Relaxed structures: R-3m B13C2(0001) on P63/mmc Mg(0001)

4 cells of B13C2(0001) on 13 of Mg(0001), with [2-1-10] along [7-5-20]; the film is strained by +0.4% and +0.4% in the plane and −0.1% along its normal. The learned potential PET-MAD placed the film on the substrate, for up to three pairs of terminations. DFT then relaxed up to 6 Å on each side of the interface, with the rest of the substrate held and the rest of the film rigid, and the same atoms of each slab alone.

The interface (156 B, 24 C and 65 Mg atoms), relaxed in r2SCAN+rVV10:
245
Lattice="-3.1418 10.8834 0 -7.8544 -8.1625 0 0 0 38.4" pbc="T T F"
Mg -7.854 -4.534 7.598
Mg -4.713 -4.534 7.598
Mg -9.425 -1.814 7.598
Mg -6.283 -1.814 7.598
Mg -3.142 -1.814 7.598
Mg -7.854 0.907 7.598
Mg -4.713 0.907 7.598
Mg -1.571 0.907 7.598
Mg -9.425 3.628 7.598
Mg -6.283 3.628 7.598
Mg -3.142 3.628 7.598
Mg -4.713 6.349 7.598
Mg -3.142 9.07 7.598
Mg -7.853 -6.35 10.215
Mg -6.282 -3.629 10.215
Mg -7.853 -0.908 10.215
Mg -4.711 -0.908 10.215
Mg -1.57 -0.908 10.215
Mg -9.424 1.813 10.215
Mg -6.282 1.813 10.215
Mg -3.14 1.813 10.215
Mg -7.853 4.534 10.215
Mg -4.711 4.534 10.215
Mg -1.57 4.534 10.215
Mg -6.282 7.254 10.215
Mg -3.14 7.254 10.215
Mg -7.854 -4.535 12.812
Mg -4.713 -4.535 12.812
Mg -9.425 -1.814 12.812
Mg -6.284 -1.814 12.812
Mg -3.142 -1.814 12.812
Mg -7.854 0.907 12.812
Mg -4.713 0.907 12.812
Mg -1.571 0.907 12.812
Mg -9.425 3.628 12.812
Mg -6.284 3.628 12.812
Mg -3.142 3.628 12.812
Mg -4.713 6.349 12.812
Mg -3.142 9.069 12.812
Mg -7.881 -6.361 15.316
Mg -6.286 -3.736 15.321
Mg -3.267 1.853 15.263
Mg -7.804 4.556 15.254
Mg -4.665 4.553 15.34
Mg -3.039 7.3 15.285
Mg -9.436 1.812 15.448
Mg -6.359 1.821 15.365
Mg -7.838 -0.937 15.521
Mg -4.663 -0.847 15.462
Mg -6.296 7.276 15.492
Mg -1.551 -0.951 15.636
Mg -1.577 4.463 15.64
Mg -6.086 -2.15 17.732
Mg -1.802 1.462 17.686
Mg -9.223 3.937 17.721
Mg -4.307 6.386 17.687
Mg -6.225 3.742 17.764
Mg -7.984 0.954 18.144
Mg -5.021 1.118 18.137
Mg -9.213 -1.961 18.319
Mg -7.238 6.333 18.68
Mg -3.148 9.975 18.749
Mg -3.606 3.968 19.487
Mg -7.615 -4.976 19.574
Mg -3.651 -1.049 19.55
B -3.181 1.277 19.743
B -5.57 -3.158 19.817
B -7.289 -2.647 19.795
B -6.886 2.405 19.756
B -8.717 2.688 19.778
B -7.659 4.033 19.752
B -3.224 6.28 19.784
B -1.518 0.786 19.893
B -1.961 2.377 19.931
B -4.901 6.727 19.901
B -3.699 7.867 20.004
B -6.033 -1.597 20.104
B -7.826 -1.235 20.509
B -5.599 3.055 20.613
B -9.186 4.167 20.689
B -5.378 8.153 20.654
B -0.611 -0.068 21.048
B -4.35 0.901 21.005
B -1.728 3.688 20.999
B -2.293 5.415 21.03
B -3.237 9.125 21.043
B -4.678 -4.058 21.087
B -8.381 -3.162 21.051
B -5.608 -0.327 21.058
B -6.147 1.374 21.081
B -9.819 2.255 21.052
B -7.302 5.107 21.057
B -6.059 6.368 21.081
C -6.911 -5.819 21.628
C -2.951 -1.742 21.626
C -8.45 -0.373 21.616
C -4.685 3.758 21.631
B -8.079 -4.681 22.032
B -4.118 -0.596 22.033
B -9.586 0.736 22.005
B -3.132 4.188 22.035
B -7.319 -7.342 22.113
B -5.453 -5.289 22.131
B -3.456 -3.223 22.145
B -8.943 -1.871 22.113
B -1.45 -1.242 22.095
B -6.99 0.159 22.118
B -4.968 2.211 22.142
B -5.793 4.885 22.067
B -7.721 -3.048 22.724
B -5.764 -1.02 22.708
B -1.076 0.379 22.719
B -3.728 1.033 22.686
B -9.239 2.366 22.745
B -1.859 3.024 22.67
B -7.362 4.424 22.743
B -2.71 5.812 22.706
B -3.379 8.463 22.706
B -5.065 -3.665 22.756
B -6.584 1.747 22.781
B -5.374 6.48 22.758
C -6.199 -2.554 22.992
C -2.215 1.487 22.984
C -7.726 2.869 22.993
C -3.836 6.935 22.987
B -8.543 -4.26 23.751
B -9.073 -2.492 23.78
B -4.577 -0.165 23.76
B -6.383 0.285 23.793
B -10.072 1.167 23.758
B -5.107 1.595 23.805
B -10.596 2.943 23.794
B -2.498 4.346 23.751
B -6.197 5.283 23.792
B -7.984 5.737 23.805
B -6.714 7.05 23.816
B -4.019 9.796 23.78
B -6.16 -2.603 24.437
B -2.233 1.478 24.437
B -7.731 2.839 24.437
B -3.804 6.92 24.437
B -7.196 -6.78 25.082
B -5.952 -5.494 25.081
B -7.689 -5.059 25.08
B -3.269 -2.699 25.082
B -2.025 -1.413 25.081
B -8.767 -1.338 25.082
B -3.761 -0.978 25.08
B -7.523 -0.052 25.081
B -9.259 0.383 25.08
B -4.84 2.743 25.082
B -3.596 4.029 25.081
B -5.332 4.464 25.08
C -6.16 -2.603 25.873
C -2.233 1.478 25.873
C -7.731 2.839 25.873
C -3.804 6.92 25.873
B -6.542 -4.142 26.148
B -4.637 -2.164 26.148
B -7.302 -1.504 26.149
B -2.615 -0.06 26.148
B -8.113 1.3 26.148
B -0.71 1.918 26.148
B -3.375 2.578 26.149
B -6.208 3.278 26.148
B -8.873 3.938 26.149
B -4.185 5.381 26.148
B -2.281 7.359 26.148
B -4.946 8.019 26.149
B -7.35 -7.411 26.749
B -5.327 -5.309 26.749
B -8.161 -4.609 26.748
B -3.423 -3.33 26.749
B -8.921 -1.97 26.749
B -1.4 -1.227 26.749
B -4.234 -0.528 26.748
B -6.898 0.133 26.749
B -9.732 0.833 26.748
B -4.994 2.112 26.749
B -2.971 4.214 26.749
B -5.805 4.914 26.748
C -5.375 0.573 27.118
C -1.448 4.655 27.118
C -6.946 6.015 27.118
C -3.019 10.096 27.118
B -7.929 -6.058 27.792
B -6.7 -4.783 27.79
B -4.002 -1.977 27.792
B -7.777 -1.045 27.793
B -2.772 -0.701 27.79
B -9.5 -0.616 27.792
B -8.271 0.659 27.79
B -3.849 3.036 27.793
B -5.573 3.465 27.792
B -9.347 4.397 27.793
B -4.343 4.74 27.79
B -5.42 8.478 27.793
B -5.38 0.581 28.583
B -1.453 4.662 28.583
B -6.951 6.023 28.583
B -3.024 10.104 28.583
B -6.404 -3.593 29.019
B -5.183 -2.323 29.018
B -6.894 -1.902 29.02
B -2.477 0.489 29.019
B -7.975 1.849 29.019
B -1.256 1.758 29.018
B -2.966 2.18 29.02
B -6.754 3.118 29.018
B -8.464 3.54 29.02
B -4.048 5.93 29.019
B -2.826 7.2 29.018
B -4.537 7.621 29.02
B -4.956 -3.76 30.07
B -7.753 -3.067 30.077
B -5.759 -0.991 30.071
B -1.029 0.321 30.07
C -5.37 0.565 30.051
B -3.826 1.014 30.077
B -6.527 1.681 30.07
B -9.324 2.374 30.077
B -1.831 3.09 30.071
B -7.33 4.451 30.071
C -1.443 4.646 30.051
B -2.6 5.763 30.07
C -6.941 6.007 30.051
B -5.397 6.456 30.077
B -3.402 8.532 30.071
C -3.014 10.088 30.051
B -8.365 -6.193 30.517
B -6.583 -4.338 30.526
B -4.438 -2.112 30.517
B -7.443 -1.372 30.532
B -9.936 -0.751 30.517
B -2.656 -0.257 30.526
B -8.153 1.103 30.526
B -3.516 2.709 30.532
B -6.008 3.33 30.517
B -9.014 4.069 30.532
B -4.226 5.184 30.526
B -5.086 8.151 30.532
C -6.941 -5.781 30.839
C -3.013 -1.7 30.839
C -8.511 -0.339 30.839
C -4.584 3.742 30.839

The strained slab of R-3m B13C2(0001) alone (156 B and 24 C atoms), relaxed in r2SCAN+rVV10:
180
Lattice="-3.1418 10.8834 0 -7.8544 -8.1625 0 0 0 24" pbc="T T F"
B -7.238 -2.607 6.469
B -3.311 1.474 6.469
B -8.809 2.834 6.47
B -4.882 6.915 6.469
B -6.226 -1.468 6.662
B -2.299 2.614 6.662
B -7.797 3.974 6.662
B -3.87 8.055 6.662
B -5.747 -3.145 6.818
B -1.821 0.936 6.819
B -7.319 2.297 6.819
B -3.392 6.377 6.819
B -7.93 -1.296 7.218
B -4.004 2.785 7.218
B -9.501 4.146 7.218
B -5.575 8.226 7.218
B -8.327 -3.165 7.638
B -5.587 -0.327 7.615
B -4.399 0.916 7.639
B -9.899 2.276 7.638
B -1.66 3.754 7.615
B -7.159 5.115 7.615
B -5.971 6.357 7.639
B -3.232 9.196 7.615
B -4.626 -4.074 7.653
B -0.7 0.007 7.653
B -6.197 1.368 7.652
B -2.27 5.449 7.652
C -6.893 -5.79 8.269
C -2.966 -1.709 8.268
C -8.463 -0.348 8.268
C -4.536 3.734 8.268
B -8.039 -4.68 8.622
B -4.111 -0.599 8.622
B -9.61 0.762 8.622
B -5.683 4.842 8.622
B -5.406 -5.311 8.727
B -1.479 -1.231 8.727
B -6.976 0.13 8.727
B -3.049 4.211 8.727
B -7.318 -7.29 8.767
B -3.389 -3.209 8.768
B -8.888 -1.848 8.767
B -4.961 2.233 8.767
B -5.003 -3.675 9.349
B -7.675 -3.055 9.341
B -5.73 -1.016 9.305
B -1.077 0.406 9.349
B -3.748 1.027 9.341
B -6.574 1.766 9.349
B -9.246 2.387 9.341
B -1.803 3.065 9.305
B -7.302 4.426 9.305
B -2.648 5.848 9.349
B -5.318 6.467 9.341
B -3.374 8.507 9.305
C -6.149 -2.56 9.589
C -2.222 1.521 9.589
C -7.72 2.882 9.589
C -3.793 6.963 9.589
B -8.497 -4.25 10.371
B -9.009 -2.499 10.421
B -4.569 -0.169 10.371
B -6.349 0.296 10.398
B -10.067 1.192 10.371
B -5.081 1.582 10.421
B -10.579 2.943 10.421
B -2.422 4.377 10.398
B -6.141 5.272 10.371
B -7.921 5.738 10.398
B -6.652 7.024 10.422
B -3.993 9.819 10.398
B -6.13 -2.589 11.038
B -2.203 1.493 11.038
B -7.701 2.853 11.038
B -3.773 6.934 11.038
B -7.165 -6.766 11.683
B -5.921 -5.479 11.682
B -7.658 -5.044 11.681
B -3.238 -2.684 11.683
B -1.994 -1.398 11.682
B -8.736 -1.324 11.683
B -3.731 -0.963 11.681
B -7.492 -0.038 11.682
B -9.229 0.397 11.681
B -4.809 2.757 11.683
B -3.565 4.044 11.682
B -5.302 4.479 11.681
C -6.13 -2.588 12.474
C -2.202 1.493 12.474
C -7.7 2.853 12.474
C -3.773 6.935 12.474
B -6.511 -4.127 12.748
B -4.607 -2.149 12.749
B -7.272 -1.489 12.75
B -2.584 -0.046 12.748
B -8.082 1.315 12.748
B -0.679 1.932 12.749
B -3.344 2.592 12.75
B -6.178 3.292 12.749
B -8.842 3.952 12.75
B -4.155 5.396 12.748
B -2.25 7.374 12.749
B -4.915 8.034 12.75
B -5.297 -5.294 13.349
B -8.13 -4.594 13.349
B -1.369 -1.213 13.349
B -4.203 -0.513 13.349
B -6.867 0.147 13.349
B -9.701 0.847 13.349
B -2.94 4.229 13.349
B -5.774 4.929 13.349
B -7.32 -7.397 13.35
B -3.393 -3.316 13.35
B -8.891 -1.955 13.35
B -4.963 2.126 13.35
C -5.345 0.588 13.719
C -1.418 4.669 13.719
C -6.916 6.029 13.719
C -2.989 10.111 13.719
B -7.899 -6.044 14.392
B -6.669 -4.768 14.39
B -3.972 -1.962 14.392
B -7.746 -1.031 14.394
B -2.742 -0.687 14.39
B -9.47 -0.602 14.392
B -8.24 0.674 14.39
B -3.819 3.051 14.394
B -5.543 3.479 14.392
B -9.317 4.411 14.394
B -4.313 4.755 14.39
B -5.39 8.492 14.394
B -5.349 0.595 15.184
B -1.422 4.677 15.184
B -6.92 6.037 15.184
B -2.993 10.118 15.184
B -6.373 -3.578 15.62
B -5.152 -2.309 15.618
B -6.863 -1.887 15.62
B -2.446 0.503 15.62
B -1.225 1.772 15.618
B -7.944 1.864 15.62
B -2.936 2.194 15.62
B -6.723 3.133 15.618
B -8.434 3.554 15.62
B -4.017 5.945 15.62
B -2.796 7.214 15.618
B -4.507 7.636 15.62
B -4.926 -3.746 16.671
B -7.722 -3.053 16.677
B -5.728 -0.977 16.672
B -0.999 0.335 16.671
C -5.34 0.579 16.652
B -3.795 1.028 16.677
B -6.497 1.696 16.671
B -9.293 2.389 16.677
B -1.801 3.105 16.672
B -7.299 4.465 16.672
C -1.412 4.661 16.652
B -2.57 5.777 16.671
C -6.91 6.021 16.652
B -5.366 6.47 16.677
B -3.372 8.546 16.672
C -2.983 10.102 16.652
B -8.334 -6.179 17.118
B -6.552 -4.324 17.126
B -4.407 -2.097 17.118
B -7.412 -1.358 17.132
B -9.905 -0.737 17.118
B -2.625 -0.243 17.126
B -8.123 1.118 17.126
B -3.485 2.723 17.132
B -5.978 3.344 17.118
B -8.983 4.084 17.132
B -4.196 5.199 17.126
B -5.056 8.165 17.132
C -6.91 -5.766 17.439
C -2.983 -1.685 17.439
C -8.481 -0.325 17.439
C -4.554 3.757 17.439
